Relaxed structures from a DFT study of these cases:
- an O vacancy with added 2 H near the interface of amorphous SiO2 on amorphous InGaZnO4 (model 2)
- an O vacancy near the interface of amorphous SiO2 on amorphous InGaZnO4 (model 2)

They can include metastable forms and reference structures, such as a clean host or a free molecule. Learned potentials proposed many of the starting structures, and made any amorphous part.

A periodic cell (Ga20H2In20O149Si35Zn20, charge +1, net moment 1 μB), relaxed in r2SCAN:
246
Lattice="11 0 0 0 11 0 0 0 26.7144" pbc="T T T"
In 8.413 5.817 0.041
Zn 8.985 1.216 0.148
O 3.518 9.059 0.142
O 6.979 1.484 0.189
O 7.265 3.973 0.523
Zn 10.768 3.561 0.565
O 6.714 6.926 0.682
O 6.771 9.502 0.844
O 9.666 10.555 0.835
Zn 5.875 0.178 0.981
Ga 2.533 10.526 1.06
Zn 2.659 7.557 1.196
O 9.722 7.84 1.212
O 3.96 6.229 1.633
Zn 2.427 2.565 1.67
O 4.17 0.142 1.765
O 1.381 9.23 1.764
O 9.652 2.449 1.856
O 1.091 4.095 1.941
O 9.113 5.358 2.028
O 1.544 0.899 2.134
Zn 10.568 0.649 2.217
Zn 10.737 6.609 2.25
In 8.478 9.266 2.19
In 5.726 6.68 2.517
In 7.931 3.483 2.563
O 1.513 6.869 2.885
O 3.538 3.306 2.997
In 2.863 5.249 3.143
O 6.641 2.081 3.373
O 7.465 7.699 3.361
Ga 4.566 10.354 3.441
O 9.027 10.889 3.436
In 0.058 3.546 3.646
O 6.793 5.129 3.604
Ga 1.63 8.652 3.555
O 3.537 8.838 3.62
O 6.387 10.294 3.622
Ga 8.521 6.051 3.752
Zn 1.991 0.889 4.111
Zn 4.876 2.482 4.074
O 9.214 4.147 4.349
O 10.066 6.902 4.284
Ga 7.405 0.716 4.398
O 4.487 6.332 4.362
O 3.861 0.7 4.501
O 0.445 1.842 4.649
O 0.927 10.111 4.571
Zn 10.223 0.305 4.967
O 1.613 4.693 5.012
Zn 6.82 8.729 4.964
Ga 5.818 5.255 5.31
Ga 3.757 7.792 5.367
O 1.813 7.862 5.415
O 8.723 1.419 5.574
O 4.625 3.79 5.634
In 0.33 6.295 5.812
O 5.022 9.119 5.885
O 8.114 9.694 5.992
O 6.734 6.831 6.076
O 6.201 1.075 6.158
Ga 2.837 3.794 6.175
Ga 1.154 9.472 6.344
In 9.08 3.334 6.378
O 7.133 4.337 6.39
In 4.309 0.187 6.534
O 2.66 1.975 6.601
O 0.103 0.106 6.93
O 9.654 5.406 6.937
H 10.68 8.627 6.877
O 4.033 6.792 6.967
Zn 7.879 0.508 7.195
Zn 6.183 2.808 7.201
Ga 7.873 5.947 7.304
Ga 8.986 8.873 7.338
O 2.658 9.902 7.27
Ga 1.02 1.676 7.426
Zn 5.659 7.856 7.391
O 10.894 3.106 7.476
H 10.345 10.901 7.602
O 1.129 6.612 7.832
O 2.56 4.371 7.946
O 8.05 2.327 8.128
Ga 3.018 6.188 8.338
O 8.316 7.536 8.326
O 9.112 10.415 8.338
Zn 0.209 4.772 8.372
O 4.544 0.473 8.598
Zn 3.279 2.694 8.863
O 5.303 3.123 8.879
O 7.237 5.304 8.99
O 5.435 8.655 9.049
O 1.683 1.464 9.132
In 3.575 9.654 9.156
Ga 0.639 7.454 9.51
O 2.534 7.645 9.707
Ga 5.677 4.657 9.844
O 4.251 5.825 9.765
O 10.521 6.004 9.771
Ga 8.555 2.483 9.879
Ga 8.697 5.752 10.043
O 9.956 1.347 10.207
Zn 9.667 10.434 10.167
In 5.236 1.295 10.378
O 0.042 8.945 10.475
Ga 0.659 1.908 10.578
In 6.805 8.661 10.551
O 3.711 2.644 10.818
O 8.993 4.053 10.786
O 0.996 3.681 11.004
O 3.297 10.473 11.025
O 7.224 1.868 11.066
Ga 3.739 6.977 11.219
O 8.06 6.99 11.247
O 5.864 10.489 11.373
O 8.486 9.658 11.536
Ga 2.709 3.806 11.731
O 6.026 4.686 11.66
In 1.47 9.95 11.787
O 5.373 7.747 11.935
Zn 10.515 4.548 12.006
O 0.862 0.958 12.142
O 3.018 5.58 12.271
In 9.634 8.026 12.386
O 2.764 8.177 12.388
Zn 7.073 3.304 12.522
In 7.372 0.247 12.599
O 10.831 6.356 12.576
In 4.316 9.649 12.799
In 6.774 6.251 12.859
Zn 1.47 6.969 13.242
O 0.307 8.997 13.414
O 2.639 3.315 13.497
O 6.195 1.922 13.571
O 8.073 4.634 13.636
O 10.363 3.403 13.718
O 8.903 0.54 13.869
In 0.97 2.017 13.923
O 8.191 7.503 13.905
O 2.433 10.45 13.852
O 5.654 10.527 14.15
In 3.48 5.011 14.312
O 5.289 6.169 14.426
Si 1.142 9.83 14.574
Si 9.185 4.019 14.675
Si 5.612 1.033 14.801
O 0.145 0.041 15.04
O 2.154 6.45 15.116
Si 9.499 10.894 15.19
O 4.13 1.48 15.267
Si 8.152 8.042 15.437
O 9.048 9.369 15.416
O 8.363 2.95 15.56
O 4.012 8.188 15.609
Si 5.297 7.204 15.712
O 1.633 2.439 15.777
O 9.865 5.014 15.783
O 6.568 8.167 15.778
O 1.44 8.884 15.836
O 6.569 1.126 16.112
Si 2.52 7.717 16.093
Si 3.16 2.384 16.175
O 3.909 3.943 16.185
O 9.144 0.666 16.553
Si 7.976 1.772 16.584
O 8.722 7.13 16.615
O 5.123 6.194 16.966
Si 9.404 5.776 17.143
Si 4.685 4.716 17.454
O 3.185 1.932 17.71
O 2.582 7.467 17.669
O 5.957 3.872 17.89
O 8.338 4.925 17.998
O 7.944 2.302 18.103
O 10.585 6.192 18.163
O 0.743 0.776 18.398
Si 7.421 3.743 18.584
O 3.646 4.819 18.657
Si 2.006 1.766 18.798
O 1.383 3.19 19.243
Si 2.586 7.907 19.23
O 9.839 9.777 19.235
Si 10.841 0.042 19.545
O 3.004 9.446 19.476
Si 10.857 6.56 19.728
O 1.13 7.545 19.803
O 2.856 1.081 19.998
O 3.646 7.025 20.051
O 7.372 3.798 20.186
Si 3.796 5.431 20.159
O 9.925 1.139 20.337
O 9.672 7.432 20.429
O 0.122 5.155 20.511
Si 2.534 10.594 20.535
Si 1.247 3.989 20.646
Si 9.261 8.994 20.583
O 0.937 10.474 20.608
O 5.261 5.207 20.716
O 7.666 9.061 20.932
O 2.65 4.714 21.033
Si 6.485 4.425 21.384
Si 9.37 0.599 21.769
O 0.962 2.856 21.764
O 9.788 9.985 21.817
O 7.745 0.559 21.853
O 3.146 10.485 21.998
O 7.323 5.478 22.238
Si 7.205 10.036 22.178
O 5.857 3.237 22.27
O 5.614 9.904 22.285
O 10.011 1.518 22.933
Si 4.371 10.622 23.015
Si 0.435 2.267 23.159
O 8.789 7.423 23.314
O 4.847 1.111 23.407
O 9.614 5.009 23.364
Si 8.251 5.896 23.485
Si 5.293 2.633 23.629
O 7.806 9.756 23.67
O 1.363 1.227 24.013
O 3.945 3.388 24.186
O 0.458 3.487 24.207
O 0.937 6.023 24.24
Si 8.851 8.693 24.315
O 3.866 9.935 24.379
Si 10.773 4.912 24.455
O 10.301 9.192 24.746
O 6.445 2.821 24.77
O 3.201 7.365 24.791
O 7.556 5.649 24.894
Si 2.037 6.391 25.364
O 5.566 8.325 25.408
Si 3.988 8.671 25.357
Si 1.194 1.294 25.632
Si 3.456 3.555 25.71
O 8.158 8.216 25.736
O 2.724 4.979 25.905
O 10.24 4.935 26.01
O 10.776 1.861 26.189
O 2.38 2.376 26.243
O 1.512 10.834 26.246
Si 6.359 2.939 26.385
Si 6.734 8.271 26.488
O 1.28 7.172 26.565
O 4.75 3.224 26.681
In 10.969 9.037 26.676

A periodic cell (Ga20H2In20O149Si35Zn20, charge +2), relaxed in r2SCAN:
246
Lattice="11 0 0 0 11 0 0 0 26.7144" pbc="T T T"
In 8.395 5.818 0.019
Zn 8.98 1.205 0.081
O 3.536 9.079 0.147
O 6.993 1.489 0.182
O 7.274 3.974 0.515
Zn 10.775 3.586 0.572
O 6.712 6.933 0.7
O 6.777 9.511 0.845
O 9.656 10.586 0.843
Zn 5.869 0.179 0.946
Ga 2.545 10.551 1.045
Zn 2.667 7.574 1.187
O 9.743 7.89 1.248
Zn 2.438 2.613 1.661
O 3.953 6.243 1.654
O 1.402 9.252 1.746
O 4.175 0.175 1.758
O 9.701 2.505 1.931
O 1.097 4.147 1.955
O 9.097 5.4 2.03
O 1.541 0.943 2.109
Zn 10.567 0.675 2.203
In 8.483 9.296 2.195
Zn 10.742 6.633 2.256
In 5.717 6.714 2.53
In 7.937 3.533 2.556
O 1.51 6.901 2.916
O 3.509 3.32 3.045
In 2.85 5.275 3.163
O 6.642 2.133 3.351
O 7.454 7.745 3.38
Ga 4.568 10.395 3.435
Ga 1.652 8.689 3.534
O 9.053 10.899 3.476
In 0.03 3.557 3.624
O 6.79 5.168 3.617
O 3.56 8.864 3.62
O 6.393 10.344 3.615
Ga 8.514 6.09 3.759
Zn 2 0.947 4.058
Zn 4.884 2.514 4.1
Ga 7.43 0.77 4.343
O 10.052 6.944 4.294
O 9.216 4.197 4.367
O 4.485 6.372 4.377
O 3.855 0.732 4.501
O 0.977 10.172 4.492
O 0.492 1.912 4.696
Zn 10.261 0.374 5.006
O 1.603 4.753 5.043
Zn 6.808 8.789 4.956
Ga 5.818 5.296 5.321
Ga 3.755 7.834 5.378
O 1.799 7.947 5.442
O 8.714 1.465 5.555
O 4.614 3.843 5.653
In 0.318 6.367 5.823
O 5.027 9.154 5.887
O 6.162 1.166 6.107
O 6.754 6.857 6.077
O 7.982 9.756 6.13
Ga 2.818 3.832 6.184
Ga 1.222 9.618 6.287
In 9.079 3.37 6.385
O 7.134 4.368 6.407
In 4.318 0.235 6.533
O 2.697 2.023 6.67
H 10.556 8.548 6.802
O 0.132 0.063 6.872
O 9.651 5.443 6.963
O 4.041 6.834 6.975
Zn 7.819 0.535 7.132
Zn 6.162 2.85 7.191
Ga 7.869 5.979 7.331
Ga 9.014 8.843 7.298
O 2.72 9.929 7.27
Ga 0.994 1.63 7.384
Zn 5.69 7.902 7.377
O 10.885 3.092 7.48
O 1.13 6.659 7.826
H 10.013 10.802 7.909
O 2.519 4.417 7.96
O 8.035 2.286 8.123
Ga 3.024 6.223 8.336
Zn 0.25 4.766 8.355
O 8.227 7.611 8.354
O 9.195 10.406 8.368
O 4.644 0.42 8.595
Zn 3.247 2.706 8.835
O 5.283 3.13 8.871
O 7.256 5.292 9.004
O 1.673 1.445 9.104
O 5.418 8.591 9.078
In 3.607 9.648 9.15
Ga 0.64 7.454 9.505
O 10.522 6.005 9.746
O 2.536 7.65 9.71
Ga 5.678 4.653 9.839
O 4.252 5.82 9.763
Ga 8.55 2.451 9.871
Ga 8.717 5.707 10.068
O 9.958 1.323 10.201
Zn 9.7 10.426 10.262
In 5.232 1.288 10.375
In 6.817 8.606 10.541
O 0.064 8.945 10.473
Ga 0.669 1.892 10.555
O 3.689 2.612 10.792
O 9.02 4.01 10.778
O 1.001 3.663 10.99
O 3.308 10.455 11.015
O 7.217 1.845 11.058
Ga 3.749 6.956 11.222
O 8.07 6.952 11.257
O 5.872 10.458 11.355
O 8.479 9.612 11.533
Ga 2.714 3.786 11.721
O 6.032 4.66 11.651
In 1.492 9.929 11.79
O 5.385 7.721 11.937
Zn 10.53 4.509 12.021
O 0.859 0.932 12.118
O 3.025 5.557 12.269
In 9.631 7.986 12.411
O 2.777 8.156 12.384
Zn 7.071 3.274 12.528
O 10.851 6.332 12.546
In 7.349 0.218 12.603
In 4.328 9.618 12.795
In 6.772 6.216 12.868
Zn 1.481 6.943 13.244
O 0.308 8.971 13.395
O 2.642 3.285 13.48
O 6.169 1.898 13.555
O 8.087 4.607 13.612
O 10.374 3.382 13.718
O 8.907 0.526 13.83
O 2.429 10.426 13.835
In 0.974 1.984 13.911
O 8.19 7.462 13.906
O 5.654 10.507 14.138
In 3.471 4.975 14.32
O 5.282 6.135 14.417
Si 1.137 9.806 14.563
Si 9.19 4 14.671
Si 5.599 1.014 14.799
O 0.138 0.02 15.012
O 2.15 6.427 15.106
Si 9.49 10.882 15.162
O 4.117 1.448 15.269
Si 8.148 8.022 15.435
O 9.03 9.357 15.37
O 8.355 2.93 15.54
O 4.009 8.161 15.585
Si 5.291 7.173 15.704
O 1.628 2.415 15.761
O 9.856 5.005 15.774
O 6.563 8.135 15.764
O 1.435 8.859 15.819
O 6.567 1.109 16.098
Si 2.519 7.697 16.086
Si 3.149 2.356 16.181
O 3.9 3.915 16.182
O 9.139 0.65 16.525
Si 7.973 1.758 16.574
O 8.741 7.133 16.614
O 5.114 6.164 16.955
Si 9.397 5.763 17.142
Si 4.675 4.69 17.456
O 3.167 1.913 17.714
O 2.587 7.459 17.66
O 5.943 3.839 17.888
O 8.307 4.917 17.968
O 7.948 2.29 18.09
O 10.571 6.164 18.173
O 0.728 0.77 18.408
Si 7.413 3.728 18.576
O 3.635 4.806 18.653
Si 1.992 1.756 18.812
Si 2.582 7.901 19.225
O 9.823 9.774 19.249
O 1.377 3.184 19.251
O 2.999 9.44 19.471
Si 10.831 0.034 19.559
Si 10.851 6.554 19.733
O 1.121 7.543 19.784
O 2.844 1.071 20.009
O 3.638 7.016 20.046
O 7.377 3.79 20.177
Si 3.794 5.424 20.155
O 9.924 1.134 20.356
O 9.669 7.426 20.438
O 0.127 5.156 20.523
Si 2.527 10.58 20.538
Si 9.256 8.987 20.599
O 0.931 10.456 20.612
Si 1.248 3.987 20.653
O 5.268 5.206 20.694
O 2.656 4.704 21.037
O 7.662 9.052 20.954
Si 6.49 4.431 21.371
Si 9.367 0.593 21.788
O 0.957 2.861 21.775
O 9.784 9.978 21.835
O 7.744 0.553 21.877
O 3.139 10.466 22.002
O 7.333 5.488 22.218
Si 7.202 10.03 22.196
O 5.861 3.252 22.268
O 5.611 9.903 22.299
O 10.008 1.516 22.951
Si 4.365 10.628 23.013
Si 0.429 2.274 23.166
O 8.802 7.421 23.328
O 4.83 1.124 23.389
O 9.61 5.006 23.371
Si 8.248 5.897 23.476
Si 5.288 2.64 23.618
O 7.794 9.746 23.694
O 1.36 1.239 24.024
O 3.947 3.4 24.187
O 0.451 3.491 24.223
O 0.934 6.03 24.25
Si 8.851 8.691 24.327
O 3.873 9.956 24.391
Si 10.77 4.919 24.46
O 6.441 2.816 24.765
O 3.197 7.383 24.801
O 10.292 9.212 24.765
O 7.535 5.645 24.878
Si 2.037 6.402 25.369
O 5.572 8.328 25.413
Si 3.996 8.685 25.357
Si 1.19 1.315 25.639
Si 3.461 3.57 25.708
O 8.167 8.192 25.753
O 2.733 4.995 25.913
O 10.233 4.949 26.018
O 10.769 1.878 26.212
O 1.506 10.853 26.248
O 2.374 2.399 26.253
Si 6.361 2.943 26.376
Si 6.737 8.272 26.494
O 1.28 7.179 26.576
O 4.753 3.228 26.685
In 10.979 9.055 26.682

A periodic cell (Ga20H2In20O149Si35Zn20, charge +2), relaxed in r2SCAN:
246
Lattice="11 0 0 0 11 0 0 0 26.7144" pbc="T T T"
In 8.304 5.682 0.031
In 0.018 9.044 0.024
O 7.019 1.349 0.122
O 1.321 6.994 0.054
O 3.567 9.124 0.156
Zn 10.693 3.456 0.602
O 7.301 3.834 0.563
O 6.689 6.87 0.713
O 9.655 10.534 0.802
O 6.817 9.448 0.892
Zn 5.938 0.131 1.107
Ga 2.559 10.573 1.098
Zn 2.782 7.674 1.26
O 9.892 7.864 1.342
Zn 2.37 2.62 1.669
Zn 0.019 6.301 1.657
O 3.97 6.288 1.707
O 4.194 0.153 1.817
O 1.483 9.205 1.788
O 1.037 4.199 1.912
O 9.127 5.415 2.024
O 1.508 0.932 2.134
O 9.774 2.518 2.092
Zn 10.496 0.65 2.194
In 8.549 9.219 2.216
In 5.774 6.672 2.589
In 7.994 3.505 2.694
O 3.486 3.359 2.978
O 1.325 6.796 3.034
In 2.85 5.314 3.192
O 6.624 2.064 3.319
O 7.507 7.722 3.41
O 9.095 10.831 3.432
Ga 4.569 10.318 3.482
Ga 1.595 8.594 3.597
O 3.548 8.793 3.622
O 6.398 10.296 3.637
In 0.112 3.473 3.662
O 6.895 5.149 3.654
Ga 8.664 6.152 3.761
Zn 4.851 2.486 3.971
Zn 1.979 0.8 4.102
Ga 7.385 0.732 4.446
O 9.42 4.397 4.41
O 4.55 6.312 4.389
O 3.87 0.702 4.496
O 0.961 10.096 4.584
O 0.568 1.868 4.806
O 9.778 7.202 4.911
Zn 10.217 0.37 4.989
O 1.684 4.661 5.037
Zn 6.86 8.785 5.039
O 8.764 1.642 5.275
Ga 5.892 5.235 5.339
O 1.865 7.79 5.416
Ga 3.777 7.776 5.375
O 4.709 3.754 5.582
In 0.404 6.194 5.832
O 5.039 9.114 5.909
O 8.274 9.797 5.974
O 6.742 6.846 6.137
O 6.266 0.948 6.167
Ga 2.947 3.794 6.175
Ga 9.632 8.578 6.313
In 9.145 3.288 6.419
O 7.2 4.319 6.421
Ga 1.028 9.342 6.386
In 4.27 0.191 6.526
O 2.787 1.983 6.641
O 0.011 0.23 6.96
O 9.713 5.289 7.031
O 4.018 6.745 6.954
Zn 6.295 2.71 7.162
Ga 7.99 5.973 7.242
O 2.581 9.92 7.234
Zn 7.605 0.089 7.445
Ga 1.107 1.7 7.38
Zn 5.607 7.805 7.44
O 10.941 3.079 7.556
H 10.399 0.166 7.709
O 1.115 6.538 7.844
O 8.834 7.686 7.811
O 2.639 4.361 7.922
O 8.081 2.066 8.057
Ga 3 6.187 8.343
H 8.377 8.477 8.252
Zn 0.17 4.733 8.476
O 4.654 0.394 8.572
Zn 3.323 2.729 8.848
O 5.412 3.134 8.833
O 7.263 5.558 8.94
O 7.97 9.878 8.945
O 1.77 1.435 9.091
O 5.269 8.494 9.12
In 3.514 9.655 9.114
Ga 0.576 7.473 9.448
Ga 5.719 4.716 9.749
O 2.479 7.634 9.681
Ga 8.584 2.329 9.809
O 4.233 5.802 9.753
O 10.485 6.026 9.8
O 10.004 1.152 9.94
Ga 8.69 5.675 10.124
Zn 9.466 10.293 10.12
In 5.288 1.32 10.331
O 10.996 8.988 10.364
Ga 0.653 1.834 10.476
In 6.786 8.844 10.487
O 9.064 3.935 10.645
O 3.778 2.679 10.772
O 0.989 3.63 10.9
O 3.227 10.457 10.976
O 7.276 1.829 11.054
Ga 3.749 7 11.182
O 8.063 7.036 11.186
O 5.801 10.553 11.398
O 6.151 4.706 11.536
Ga 2.698 3.795 11.664
O 8.464 9.649 11.732
In 1.406 9.93 11.731
O 5.371 7.79 11.91
Zn 10.555 4.513 11.972
O 0.775 0.944 12.077
O 3.023 5.567 12.22
In 9.585 7.988 12.438
O 2.746 8.172 12.35
Zn 7.074 3.288 12.487
O 10.817 6.33 12.551
In 7.338 0.239 12.657
In 6.742 6.284 12.795
In 4.27 9.67 12.775
Zn 1.463 6.953 13.194
O 2.594 3.297 13.424
O 0.293 8.979 13.364
O 6.131 1.95 13.534
O 8.076 4.625 13.552
O 10.374 3.434 13.686
O 2.392 10.466 13.795
O 8.893 0.671 13.864
In 0.935 1.991 13.868
O 8.177 7.402 13.928
O 5.62 10.549 14.139
In 3.44 4.981 14.273
O 5.264 6.132 14.375
Si 1.116 9.822 14.528
Si 9.174 4.045 14.628
Si 5.57 1.063 14.781
O 0.113 0.024 14.996
O 2.126 6.432 15.068
Si 9.463 10.927 15.145
O 4.084 1.484 15.25
O 8.952 9.406 15.268
Si 8.125 8.039 15.421
O 8.371 2.968 15.52
O 3.989 8.164 15.544
O 1.584 2.428 15.722
O 9.806 5.07 15.739
Si 5.266 7.169 15.663
O 6.541 8.124 15.757
O 1.425 8.872 15.782
Si 2.5 7.7 16.043
O 6.547 1.174 16.074
Si 3.101 2.377 16.153
O 3.839 3.939 16.163
O 9.11 0.656 16.531
Si 7.969 1.795 16.544
O 8.774 7.228 16.633
O 5.07 6.17 16.921
Si 9.367 5.811 17.121
Si 4.641 4.697 17.426
O 2.564 7.454 17.62
O 3.124 1.932 17.687
O 5.917 3.844 17.834
O 8.248 4.984 17.934
O 7.954 2.338 18.058
O 10.548 6.142 18.174
O 0.712 0.771 18.422
Si 7.383 3.764 18.53
O 3.643 4.793 18.664
Si 1.981 1.756 18.807
Si 2.576 7.889 19.184
O 1.366 3.173 19.279
O 9.833 9.766 19.278
O 2.982 9.432 19.428
Si 10.834 0.031 19.581
Si 10.849 6.535 19.726
O 1.125 7.517 19.764
O 2.859 1.063 19.982
O 3.644 7.018 20.009
O 7.33 3.801 20.135
Si 3.792 5.428 20.157
O 9.923 1.122 20.391
O 0.114 5.144 20.534
O 9.687 7.412 20.457
Si 2.546 10.571 20.509
Si 9.281 8.971 20.625
O 0.949 10.464 20.628
Si 1.244 3.987 20.671
O 5.245 5.215 20.757
O 2.645 4.72 21.042
O 7.693 9.019 21.004
Si 6.482 4.408 21.368
Si 9.379 0.571 21.82
O 0.963 2.873 21.816
O 7.757 0.515 21.939
O 9.812 9.961 21.865
O 3.204 10.445 21.953
O 7.378 5.425 22.214
O 5.874 3.216 22.272
Si 7.241 9.981 22.256
O 5.655 9.816 22.364
O 10.012 1.504 22.984
Si 4.392 10.569 23.008
Si 0.438 2.256 23.192
O 4.88 1.056 23.401
O 9.641 4.973 23.431
O 8.802 7.368 23.361
Si 8.258 5.84 23.49
Si 5.325 2.579 23.621
O 7.854 9.711 23.755
O 1.358 1.194 24.037
O 3.971 3.311 24.208
O 0.465 3.446 24.286
O 0.962 5.979 24.385
Si 8.882 8.619 24.379
O 3.838 9.878 24.355
Si 10.785 4.874 24.533
O 6.479 2.765 24.769
O 10.335 9.115 24.812
O 7.507 5.572 24.871
O 3.192 7.335 24.943
O 5.592 8.323 25.439
Si 4.013 8.668 25.384
Si 2.086 6.296 25.5
Si 1.178 1.256 25.649
Si 3.497 3.457 25.734
O 8.19 8.115 25.8
O 2.812 4.894 25.975
O 10.22 4.897 26.088
O 10.729 1.791 26.207
O 2.361 2.33 26.271
O 1.499 10.805 26.284
Si 6.393 2.824 26.387
Si 6.752 8.228 26.529
Zn 8.934 0.99 26.571
O 4.785 3.083 26.7

A periodic cell (Ga20H2In20O149Si35Zn20), relaxed in r2SCAN:
246
Lattice="11 0 0 0 11 0 0 0 26.7144" pbc="T T T"
In 10.978 9.04 0.049
In 8.396 5.791 0.081
Zn 9.025 1.171 0.245
O 6.994 1.458 0.189
O 3.502 9.055 0.151
O 7.233 3.96 0.533
Zn 10.742 3.521 0.583
O 6.695 6.914 0.713
O 6.807 9.496 0.893
O 9.733 10.553 1.004
Zn 5.934 0.193 1.095
Ga 2.533 10.523 1.097
Zn 2.64 7.573 1.244
O 9.712 7.804 1.256
O 3.928 6.229 1.644
Zn 2.388 2.528 1.72
O 4.208 0.067 1.788
O 9.572 2.429 1.811
O 1.406 9.186 1.805
O 1.048 4.074 1.977
O 9.075 5.312 2.071
O 1.62 0.848 2.153
Zn 10.7 6.576 2.327
In 8.483 9.227 2.259
Zn 10.577 0.702 2.446
In 5.694 6.634 2.544
In 7.874 3.422 2.573
O 3.571 3.322 2.937
O 1.478 6.85 2.963
In 2.817 5.223 3.142
O 6.627 1.966 3.361
O 7.445 7.63 3.404
Ga 4.525 10.28 3.459
O 6.722 5.056 3.607
Ga 1.601 8.628 3.631
O 8.955 10.763 3.594
In 10.989 3.59 3.69
O 3.502 8.762 3.675
O 6.34 10.22 3.671
Ga 8.46 5.968 3.803
Zn 4.847 2.4 4.023
O 0.155 1.649 4.225
Zn 1.924 0.872 4.292
O 10.048 6.741 4.327
O 9.119 4.075 4.397
O 4.41 6.262 4.371
Ga 7.371 0.635 4.481
O 3.858 0.65 4.5
O 0.949 10.058 4.643
O 1.512 4.609 5.011
Zn 6.798 8.67 4.997
Zn 10.138 0.142 5.153
Ga 5.706 5.158 5.309
Ga 3.701 7.718 5.419
O 4.535 3.663 5.576
O 1.751 7.833 5.564
O 8.668 1.353 5.673
In 0.266 6.26 5.947
O 5 9.017 5.891
O 6.675 6.742 6.041
Ga 2.731 3.604 6.105
O 6.168 1.051 6.181
O 7.914 9.709 6.163
O 2.268 1.812 6.266
In 9.025 3.257 6.437
O 7.029 4.24 6.383
In 4.372 0.078 6.502
Ga 1.176 9.51 6.5
H 10.139 8.238 6.684
O 9.548 5.325 7.037
O 4.054 6.672 6.975
O 10.986 10.928 6.953
O 2.787 9.931 7.243
Zn 7.831 0.415 7.33
Zn 6.13 2.734 7.259
Ga 7.737 5.823 7.28
Zn 5.627 7.794 7.423
Ga 8.855 8.81 7.439
Ga 0.832 1.506 7.452
O 10.842 3.058 7.546
O 2.807 4.078 7.876
O 1.208 6.201 7.88
H 0.679 8.779 8.076
O 8 2.25 8.159
Ga 3.033 5.915 8.267
O 8.098 7.405 8.365
O 4.443 0.641 8.586
Zn 10.984 4.731 8.609
O 8.394 10.062 8.789
Zn 3.302 2.464 8.864
O 5.379 3.088 8.987
O 7.174 5.22 9.002
O 5.424 8.766 8.993
O 1.641 1.348 9.105
In 3.57 9.723 9.168
Ga 0.716 7.707 9.291
O 10.501 6.386 9.739
O 2.582 7.768 9.667
O 4.165 5.767 9.766
Ga 8.671 6.032 9.829
Ga 8.573 2.592 9.861
Ga 5.646 4.665 9.887
O 9.954 1.397 10.135
Zn 9.719 10.494 10.143
In 6.992 8.908 10.302
In 5.308 1.391 10.394
O 9.241 4.239 10.406
Ga 0.66 1.954 10.526
O 0.057 9.075 10.614
O 3.668 2.619 10.837
O 1.008 3.757 10.865
O 3.342 10.546 11.04
O 7.301 2.047 11.135
Ga 3.706 7.071 11.14
O 8.047 7.134 11.169
O 5.953 10.611 11.303
O 8.537 9.764 11.626
Ga 2.71 3.888 11.657
O 5.976 4.772 11.701
O 5.371 7.857 11.795
In 1.51 10.034 11.829
Zn 10.516 4.669 11.886
O 0.857 1.048 12.114
O 3.004 5.659 12.217
In 9.695 8.093 12.293
O 2.787 8.246 12.39
In 7.444 0.34 12.579
Zn 6.983 3.403 12.617
O 10.82 6.392 12.628
In 6.764 6.422 12.748
In 4.4 9.671 12.711
Zn 1.458 7.072 13.226
O 2.613 3.412 13.44
O 6.149 1.953 13.547
O 0.344 9.012 13.48
O 10.357 3.492 13.632
O 8.081 4.741 13.565
O 8.216 7.578 13.847
O 2.445 10.525 13.842
O 8.944 0.702 13.87
In 0.955 2.106 13.877
O 5.665 10.555 14.122
In 3.479 5.1 14.244
O 5.295 6.251 14.368
Si 9.183 4.101 14.599
Si 1.175 9.894 14.592
Si 5.599 1.054 14.781
O 0.165 0.104 15.037
O 2.182 6.538 15.099
Si 9.52 10.992 15.166
O 4.124 1.512 15.263
Si 8.192 8.109 15.375
O 9.003 9.488 15.366
O 8.327 3.03 15.468
O 4.059 8.25 15.633
O 1.622 2.499 15.733
Si 5.326 7.241 15.685
O 9.861 5.042 15.759
O 6.617 8.17 15.777
O 1.511 8.989 15.881
O 6.581 1.177 16.076
Si 3.146 2.436 16.14
O 3.89 3.995 16.144
Si 2.561 7.787 16.091
O 9.168 0.773 16.529
Si 7.983 1.862 16.521
O 8.852 7.238 16.545
O 5.139 6.212 16.924
Si 9.402 5.836 17.099
Si 4.665 4.752 17.421
O 3.159 1.986 17.678
O 2.608 7.483 17.662
O 5.919 3.891 17.88
O 8.246 5.058 17.922
O 7.971 2.417 18.035
O 10.567 6.167 18.172
O 0.741 0.791 18.398
Si 7.402 3.832 18.538
O 3.64 4.865 18.639
Si 2.005 1.786 18.783
Si 2.591 7.918 19.221
O 9.858 9.781 19.249
O 1.376 3.197 19.255
O 3.004 9.458 19.468
Si 10.848 0.057 19.552
Si 10.86 6.557 19.725
O 1.129 7.549 19.778
O 2.879 1.093 19.962
O 7.38 3.867 20.147
O 3.642 7.043 20.063
Si 3.8 5.448 20.152
O 9.922 1.143 20.344
O 9.685 7.434 20.438
O 0.135 5.164 20.526
Si 2.554 10.615 20.523
Si 9.282 8.997 20.598
O 0.956 10.507 20.614
Si 1.255 3.993 20.661
O 5.261 5.223 20.722
O 2.663 4.716 21.027
O 7.689 9.057 20.955
Si 6.496 4.445 21.379
Si 9.382 0.6 21.783
O 0.978 2.861 21.782
O 9.813 9.989 21.828
O 7.759 0.548 21.875
O 3.182 10.507 21.978
Si 7.226 10.023 22.208
O 5.879 3.243 22.261
O 7.336 5.485 22.252
O 5.635 9.882 22.307
O 10.022 1.526 22.937
Si 4.39 10.614 23.021
Si 0.449 2.266 23.179
O 4.878 1.103 23.399
O 9.621 5.001 23.387
O 8.811 7.418 23.355
Si 8.26 5.891 23.512
Si 5.313 2.63 23.625
O 7.831 9.747 23.696
O 1.368 1.214 24.022
O 3.959 3.372 24.184
O 0.467 3.486 24.224
O 0.94 6.015 24.276
Si 8.86 8.683 24.369
O 3.862 9.915 24.367
Si 10.776 4.905 24.488
O 6.465 2.811 24.764
O 3.212 7.351 24.817
O 10.297 9.194 24.826
O 7.559 5.64 24.915
Si 2.049 6.377 25.4
O 5.571 8.35 25.447
Si 3.986 8.67 25.378
Si 1.198 1.266 25.649
Si 3.46 3.523 25.714
O 8.15 8.196 25.771
O 2.741 4.955 25.912
O 10.229 4.917 26.035
O 10.778 1.835 26.189
O 2.378 2.356 26.241
O 1.517 10.806 26.258
Si 6.366 2.905 26.384
Si 6.732 8.271 26.535
O 1.286 7.149 26.599
O 4.756 3.176 26.67
